Relaxed surfaces of YCoNi (Imma)

Miller indices refer to the conventional cell with roughly a = 5.0 Å, b = 5.1 Å, c = 7.2 Å. A slab's termination, or an adsorbate's site, needn't be the most stable one. Unless it was free, the lattice is the bulk crystal's, which may come from another functional.

A (011) slab (8 Co, 8 Ni and 8 Y atoms, net moment 0.8 μB), relaxed in r2SCAN with the first 10 atoms held:
24
Lattice="4.8762 0 0 -2.4381 4.4352 0 0 0 31.746" pbc="T T F"
Y 0 1.351 12.469
Ni 2.438 1.349 14.029
Co -1.219 3.566 14.029
Co 1.219 3.566 14.029
Y 0 1.346 15.59
Ni 2.438 2.795 16.156
Y 0 4.243 16.722
Co 1.219 2.023 18.282
Co 3.657 2.023 18.282
Ni 2.438 4.241 18.282
Ni 0 1.378 7.959
Y 2.438 2.901 8.024
Co 1.242 0.658 9.767
Co 3.634 0.658 9.767
Ni 0 2.891 9.825
Y 2.438 2.879 11.285
Ni 0 4.346 11.912
Y 0 4.25 19.834
Ni 0 1.25 20.401
Y 2.438 2.716 20.991
Ni 0 2.718 22.507
Co 1.221 0.482 22.568
Co 3.655 0.482 22.568
Y 2.438 2.707 24.108

A (101) slab (12 Co, 12 Ni and 12 Y atoms), relaxed in r2SCAN:
36
Lattice="5.0611 0 0 0.0075 8.9507 0 0 0 27.4824" pbc="T T F"
Co 1.234 3.797 7.961
Y 3.805 2.188 8.054
Y 1.123 6.802 8.139
Ni 1.315 2.154 9.638
Ni 2.613 4.532 9.662
Co 5.005 4.524 9.679
Ni 3.781 6.749 9.698
Ni 0.014 8.927 9.688
Co 2.57 8.925 9.736
Y 3.902 2.172 11.19
Y 1.351 6.625 11.236
Co 1.351 0.673 11.709
Co 3.891 5.151 11.736
Y 1.382 3.65 12.181
Y 3.899 8.139 12.212
Co 0.176 1.335 13.73
Ni 2.712 1.339 13.725
Ni 3.979 3.568 13.741
Ni 1.453 8.043 13.741
Ni 0.186 5.797 13.757
Co 2.722 5.8 13.753
Y 1.516 3.485 15.303
Y 4.068 7.947 15.273
Co 4.067 1.985 15.747
Co 1.546 6.462 15.774
Y 1.547 0.51 16.246
Y 4.056 4.963 16.293
Co 0.335 7.161 17.745
Ni 4.177 0.388 17.785
Ni 0.285 2.603 17.821
Co 2.953 2.612 17.801
Ni 1.582 4.981 17.845
Ni 2.89 7.159 17.796
Y 1.775 0.337 19.343
Y 4.153 4.945 19.429
Co 1.663 3.34 19.521

A (001) slab (24 Co, 24 Ni and 24 Y atoms, net moment 2.3 μB), relaxed in r2SCAN with the first 28 atoms held:
72
Lattice="9.7524 0 0 4.8762 10.2862 0 0 0 26.3027" pbc="T T F"
Y 2.438 1.134 11.318
Y 7.314 1.134 11.318
Y 7.314 6.277 11.318
Y 12.191 6.277 11.318
Ni 4.876 2.416 12.197
Ni 9.752 2.416 12.197
Ni 4.876 4.988 12.197
Ni 9.752 4.988 12.197
Ni 4.876 7.559 12.197
Ni 9.752 7.559 12.197
Ni 4.876 10.131 12.197
Ni 9.752 10.131 12.197
Y 2.438 3.699 13.077
Y 7.314 3.699 13.077
Y 7.314 8.842 13.077
Y 12.191 8.842 13.077
Co 1.219 1.092 14.031
Co 3.657 1.092 14.031
Co 6.095 1.092 14.031
Co 8.533 1.092 14.031
Co 3.657 6.235 14.031
Co 6.095 6.235 14.031
Co 8.533 6.235 14.031
Co 10.971 6.235 14.031
Y 4.876 3.628 14.985
Y 9.752 3.628 14.985
Y 4.876 8.771 14.985
Y 9.752 8.771 14.985
Y 9.753 3.663 7.708
Y 9.754 8.981 7.679
Y 9.753 0.405 8.832
Ni 2.202 2.401 8.799
Ni 7.55 2.402 8.801
Ni 7.425 5.027 8.797
Ni 12.079 5.031 8.795
Ni 7.408 7.628 8.795
Ni 12.096 7.628 8.793
Ni 7.558 10.232 8.776
Ni 11.95 10.232 8.781
Y 4.876 1.889 8.912
Y 4.876 6.283 8.96
Y 9.752 6.328 9.495
Co 8.589 3.67 10.431
Co 10.919 3.67 10.429
Co 3.648 3.811 10.427
Co 6.103 3.81 10.429
Co 6.092 8.804 10.423
Co 13.411 8.802 10.428
Co 8.582 8.931 10.418
Co 10.925 8.928 10.419
Ni 7.314 2.36 15.733
Ni 7.316 4.898 15.746
Ni 2.435 2.294 15.831
Ni 2.438 4.921 15.827
Ni 7.313 7.576 15.772
Ni 12.188 9.944 15.791
Ni 12.189 7.296 15.875
Ni 7.316 10.197 15.881
Y 5.299 1.048 17.037
Y 9.329 1.048 17.036
Y 5.3 6.2 17.034
Y 9.341 6.202 17.017
Co 3.738 3.593 17.5
Co 6.082 3.613 17.49
Co 8.547 3.615 17.481
Co 10.894 3.588 17.498
Co 10.989 8.548 17.523
Co 13.38 8.547 17.515
Co 6.089 8.96 17.515
Co 8.532 8.957 17.514
Y 2.44 1.502 18.594
Y 12.191 5.686 18.577

A (110) slab (24 Co, 24 Ni and 24 Y atoms), relaxed in r2SCAN with the first 28 atoms held:
72
Lattice="10.1223 0 0 -0.3556 10.2727 0 0 0 25.9146" pbc="T T F"
Y 1.357 2.835 11.188
Y 6.419 2.835 11.188
Y 1.18 7.972 11.188
Y 6.241 7.972 11.188
Ni 0.185 0.344 12.083
Co 2.716 0.344 12.083
Ni 5.246 0.344 12.083
Co 7.777 0.344 12.083
Ni 0.008 5.481 12.083
Co 2.538 5.481 12.083
Ni 5.069 5.481 12.083
Co 7.599 5.481 12.083
Y 3.896 2.99 12.978
Y 8.958 2.99 12.978
Y 3.719 8.126 12.978
Y 8.78 8.126 12.978
Ni 1.452 1.715 13.852
Ni 6.514 1.715 13.852
Co 1.364 4.283 13.852
Co 6.425 4.283 13.852
Ni 1.275 6.851 13.852
Ni 6.336 6.851 13.852
Co 1.186 9.419 13.852
Co 6.247 9.419 13.852
Y 4.07 0.439 14.726
Y 9.131 0.439 14.726
Y 3.892 5.576 14.726
Y 8.953 5.576 14.726
Y 3.903 0.207 7.758
Y 8.786 5.344 7.758
Co 5.042 2.642 8.733
Ni 7.546 3.001 8.74
Co -0.196 7.778 8.733
Ni 2.307 8.137 8.74
Ni 2.513 2.606 8.754
Co -0.028 2.903 8.755
Ni 7.396 7.743 8.754
Co 4.855 8.039 8.755
Y 7.101 0.253 8.971
Y 1.862 5.389 8.971
Y 0.969 0.243 9.203
Y 5.852 5.379 9.203
Co 3.905 1.462 10.339
Ni 8.924 4.218 10.335
Co 8.789 6.598 10.339
Ni 3.685 9.354 10.335
Co 8.955 1.601 10.397
Ni 3.809 4.057 10.375
Co 3.716 6.737 10.397
Ni 8.692 9.193 10.375
Co 5.212 3.087 15.531
Co -0.027 8.223 15.531
Co 0.271 3.039 15.571
Ni 2.623 3.005 15.585
Ni 7.831 3.055 15.552
Ni 7.507 8.141 15.585
Ni 2.592 8.191 15.552
Co 5.155 8.175 15.571
Y 6.592 0.931 16.759
Y 1.353 6.067 16.759
Y 6.46 4.998 17.002
Y 1.221 10.135 17.002
Co 3.946 1.915 17.144
Co 8.829 7.052 17.144
Co 9.266 1.851 17.18
Ni 3.724 4.446 17.195
Ni 9.236 4.386 17.168
Co 4.027 6.988 17.18
Ni 3.997 9.523 17.168
Ni 8.607 9.582 17.195
Y 1.469 3.099 18.172
Y 6.353 8.235 18.172

A (103) slab (20 Co, 20 Ni and 20 Y atoms), relaxed in r2SCAN:
60
Lattice="8.5539 0 0 2.999 9.8393 0 0 0 26.2283" pbc="T T F"
Co 2.191 0.632 8.023
Y 7.791 4.105 8.189
Y 9.305 9.332 8.186
Y 2.474 3.248 8.649
Y 3.901 8.096 8.719
Co 8.655 1.282 8.877
Co 9.986 6.22 8.87
Ni 6.683 8.67 8.939
Ni 4.397 1.249 8.955
Ni 5.237 3.748 8.994
Ni 5.976 6.122 8.998
Co 6.578 1.914 9.819
Co 8.076 6.864 9.813
Y 3.759 5.48 10.612
Y 2.258 0.579 10.654
Ni 9.514 4.941 10.834
Ni 10.315 7.54 10.838
Ni 8.006 0.049 10.858
Ni 8.801 2.608 10.866
Co 4.477 2.556 10.987
Co 5.954 7.476 10.972
Y 6.721 4.538 11.232
Y 8.207 9.448 11.223
Co 2.391 3.198 11.982
Co 3.879 8.098 11.966
Y 6.716 1.828 12.797
Y 8.214 6.754 12.827
Ni 3.85 1.353 13.114
Ni 4.601 3.822 13.102
Co 8.88 3.812 13.122
Ni 5.349 6.272 13.114
Ni 6.097 8.723 13.126
Co 10.372 8.733 13.106
Y 0.983 0.878 13.432
Y 2.485 5.79 13.401
Co 8.307 9.346 14.246
Co 6.819 4.447 14.261
Y 2.491 3.097 15.006
Y 3.978 8.007 14.995
Co 3.223 0.149 15.241
Co 4.745 5.068 15.256
Ni 7.452 0.097 15.362
Ni 8.247 2.656 15.369
Ni 8.937 5.005 15.389
Ni 9.738 7.604 15.393
Y 5.442 2.126 15.575
Y 6.939 7.065 15.616
Co 1.122 0.792 16.409
Co 2.623 5.681 16.415
Ni 4.722 6.423 17.23
Ni 5.461 8.797 17.233
Ni 3.303 1.458 17.274
Ni 4.016 3.875 17.289
Co 7.597 1.423 17.35
Co 9.266 6.324 17.358
Y 6.797 4.449 17.509
Y 8.224 9.297 17.579
Y 1.392 3.211 18.042
Y 2.908 8.441 18.039
Co 5.509 2.074 18.206

A (211) slab (24 Co, 24 Ni and 24 Y atoms), relaxed in r2SCAN:
72
Lattice="8.9507 0 0 -2.665 9.7652 0 0 0 27.9279" pbc="T T F"
Ni 4.064 7.574 7.99
Y 0.884 3.971 8.228
Y -0.484 8.663 8.184
Y 5.396 0.111 8.59
Y 4.125 4.875 8.592
Co 3.016 1.982 8.819
Co 1.86 6.934 8.825
Ni 7.677 2.121 8.938
Co 7.016 4.511 8.917
Ni 6.274 6.956 8.886
Co 5.601 9.382 8.892
Ni 0.924 1.287 9.703
Ni -0.365 6.233 9.689
Y 5.435 2.663 10.557
Y 4.065 7.537 10.58
Ni 3.17 0.603 10.711
Co 2.473 3.178 10.739
Ni 1.843 5.468 10.691
Co 1.127 8.077 10.723
Co 7.568 0.647 10.875
Co 6.25 5.518 10.878
Y -0.478 3.525 11.089
Y -1.843 8.415 11.06
Ni 4.056 4.839 11.802
Ni 2.701 9.735 11.809
Y 1.002 1.293 12.638
Y -0.309 6.199 12.602
Co 6.95 1.712 12.948
Co 1.832 4.148 12.883
Ni 6.3 4.14 12.928
Co 5.627 6.588 12.95
Co 0.488 9.041 12.891
Ni 4.96 9.028 12.938
Y 3.952 2.108 13.188
Y 2.626 6.981 13.204
Ni -0.417 3.442 13.964
Ni -1.75 8.324 13.964
Y 4.162 4.776 14.739
Y 2.825 9.669 14.724
Co 2.488 0.296 14.976
Ni 1.816 2.744 14.998
Co 6.283 2.736 15.044
Co 1.166 5.173 14.98
Ni 0.491 7.622 14.989
Co 4.964 7.608 15.036
Y 8.425 0.685 15.324
Y 7.114 5.589 15.288
Ni 4.059 2.045 16.124
Ni 2.751 6.916 16.12
Y -0.355 3.362 16.839
Y -1.659 8.231 16.866
Co 1.864 1.366 17.048
Co 0.55 6.238 17.052
Ni 6.273 1.412 17.236
Co 5.644 3.701 17.189
Ni 4.947 6.28 17.217
Co 4.319 8.572 17.206
Y 1.38 9.116 17.347
Y 2.683 4.222 17.372
Ni 8.485 0.653 18.23
Ni 7.193 5.597 18.225
Co 1.101 2.375 19.009
Ni 0.438 4.763 18.989
Co -0.154 7.268 19.037
Ni -0.826 9.695 19.04
Co 5.106 4.899 19.109
Co 3.58 9.703 19.097
Y 3.984 2.007 19.341
Y 2.727 6.782 19.329
Y 7.233 2.883 19.694
Y 5.925 8.011 19.746
Ni 1.382 9.077 19.944
